Relaxed point defects in AuPt3Sb8 (R-3)

Each is one defect in a periodic cell, named by the atoms that it adds and removes. Nearby atoms may have rearranged, and its site needn't be the most stable one. Unless it was free, the lattice is the bulk crystal's, which may come from another functional.

One Pt vacancy (Au4Pt11Sb32), relaxed in r2SCAN+rVV10:
47
Lattice="0 10.6621 3.7769 9.2336 -5.331 3.7769 9.2336 5.331 -3.7769" pbc="T T T"
Sb 6.871 5.313 -2.325
Sb 8.041 2.038 -1.436
Sb 6.989 7.984 -1.441
Sb 13.853 2.66 -0.531
Sb 9.22 10.66 -0.477
Sb 4.574 2.629 -0.385
Au 9.203 -0.003 0.015
Pt 13.85 0 0
Pt 6.918 4.004 0.005
Pt 11.549 4.012 -0.007
Pt 16.163 3.999 0.013
Pt 9.234 7.997 0
Au 13.84 8.023 0.03
Pt 6.919 11.981 0.007
Sb 9.247 5.333 0.477
Sb 6.684 -0.108 1.42
Sb 10.393 2.037 1.436
Sb 5.804 5.94 1.448
Sb 11.478 8.009 1.441
Sb 5.644 10.06 1.448
Sb 10.426 13.955 1.436
Sb 1.252 2.016 1.458
Sb 15.039 5.953 1.46
Sb 15.037 10.047 1.462
Sb 8.064 -3.295 2.339
Sb 3.589 0.602 2.329
Sb 12.664 0.615 2.315
Sb 6.969 2.599 2.316
Sb 3.429 4.722 2.329
Sb 12.662 4.709 2.317
Sb 7.981 8.646 2.319
Sb 11.596 10.68 2.325
Sb 2.549 10.77 2.357
Sb 9.248 5.321 3.306
Au 13.86 2.639 3.747
Pt 11.53 -1.306 3.766
Pt 9.234 2.666 3.777
Pt 6.938 6.637 3.788
Pt 2.316 6.658 3.772
Pt 11.538 6.663 3.764
Au 0.031 10.665 3.762
Sb 9.219 0.01 4.248
Sb 4.659 8.033 4.162
Sb 13.848 8.002 4.308
Sb 11.498 2.732 5.238
Sb 10.404 8.626 5.215
Sb 8.074 3.294 6.118

One Au vacancy (Au3Pt12Sb32), relaxed in r2SCAN+rVV10:
47
Lattice="0 10.6621 3.7769 9.2336 -5.331 3.7769 9.2336 5.331 -3.7769" pbc="T T T"
Sb 4.627 2.668 -0.481
Sb 13.844 2.673 -0.481
Sb 9.23 10.652 -0.481
Au 9.234 0 0
Pt 13.834 0.009 0.007
Pt 2.324 4.008 0.007
Pt 6.923 4.001 -0.015
Pt 11.54 3.995 -0.015
Au 4.617 7.997 0
Pt 9.238 7.997 -0.015
Pt 11.543 11.977 0.007
Sb 9.234 5.331 0.466
Sb 16.185 -0.075 1.31
Sb 1.076 2.014 1.31
Sb 10.44 14.054 1.31
Sb 6.886 -0.006 1.447
Sb 10.418 2.055 1.434
Sb 5.805 5.944 1.434
Sb 15.029 5.967 1.447
Sb 11.479 7.994 1.434
Sb 5.785 10.032 1.447
Sb 10.361 -2.08 1.478
Sb 2.251 8.06 1.478
Sb 15.088 10.013 1.478
Sb 3.379 0.649 2.299
Sb 12.682 0.63 2.33
Sb 16.216 2.602 2.299
Sb 6.989 2.668 2.343
Sb 3.438 4.695 2.33
Sb 12.663 4.718 2.343
Sb 8.05 8.607 2.343
Sb 11.581 10.668 2.33
Sb 8.106 12.742 2.299
Sb 8.027 -3.392 2.467
Sb 17.391 8.648 2.467
Sb 2.282 10.737 2.467
Sb 9.234 5.331 3.311
Pt 6.924 -1.314 3.77
Au 4.617 2.666 3.777
Pt 9.23 2.665 3.792
Pt 6.927 6.667 3.792
Pt 11.544 6.661 3.792
Pt 16.143 6.654 3.77
Pt 4.633 10.654 3.77
Sb 9.237 0.01 4.258
Sb 4.624 7.989 4.258
Sb 13.84 7.994 4.258

One Sb vacancy (Au4Pt12Sb31), relaxed in r2SCAN+rVV10:
47
Lattice="0 10.6621 3.7769 9.2336 -5.331 3.7769 9.2336 5.331 -3.7769" pbc="T T T"
Au 9.198 5.305 -3.754
Sb 6.789 5.287 -2.292
Sb 8.063 2.043 -1.447
Sb 6.948 7.972 -1.428
Sb 4.579 2.588 -0.489
Sb 13.854 2.642 -0.475
Sb 9.242 10.664 -0.486
Pt 13.807 -0.014 0.012
Pt 2.31 3.98 -0.009
Pt 6.879 3.967 0.022
Pt 11.544 3.99 -0.003
Pt 16.192 3.97 0.015
Pt 9.229 7.982 -0.045
Pt 4.709 -0.025 0.06
Sb 9.214 5.315 0.485
Sb 11.502 8 1.344
Sb 1.188 1.991 1.386
Sb 15.043 5.924 1.437
Sb 5.793 5.957 1.443
Sb 15.029 10.022 1.445
Sb 10.431 13.981 1.411
Sb 6.943 -0.039 1.475
Sb 10.412 2.044 1.463
Sb 5.731 10.063 1.466
Sb 3.446 0.596 2.303
Sb 7.005 2.646 2.341
Sb 12.641 4.723 2.324
Sb 3.408 4.756 2.308
Sb 8.035 8.62 2.303
Sb 11.589 10.656 2.298
Sb 12.663 0.626 2.366
Sb 17.308 8.617 2.353
Sb 9.263 5.345 3.328
Au 4.628 2.668 3.729
Pt 11.539 6.711 3.659
Pt 9.262 2.687 3.802
Au 13.808 2.683 3.807
Pt 2.307 6.698 3.753
Pt 6.929 6.653 3.78
Pt 16.156 6.657 3.774
Au 9.274 10.628 3.783
Sb 4.635 8 4.25
Sb 13.826 7.971 4.242
Sb 9.271 0.023 4.254
Sb 10.446 8.522 5.228
Sb 11.474 3.13 5.394
Sb 8.074 7.328 6.123
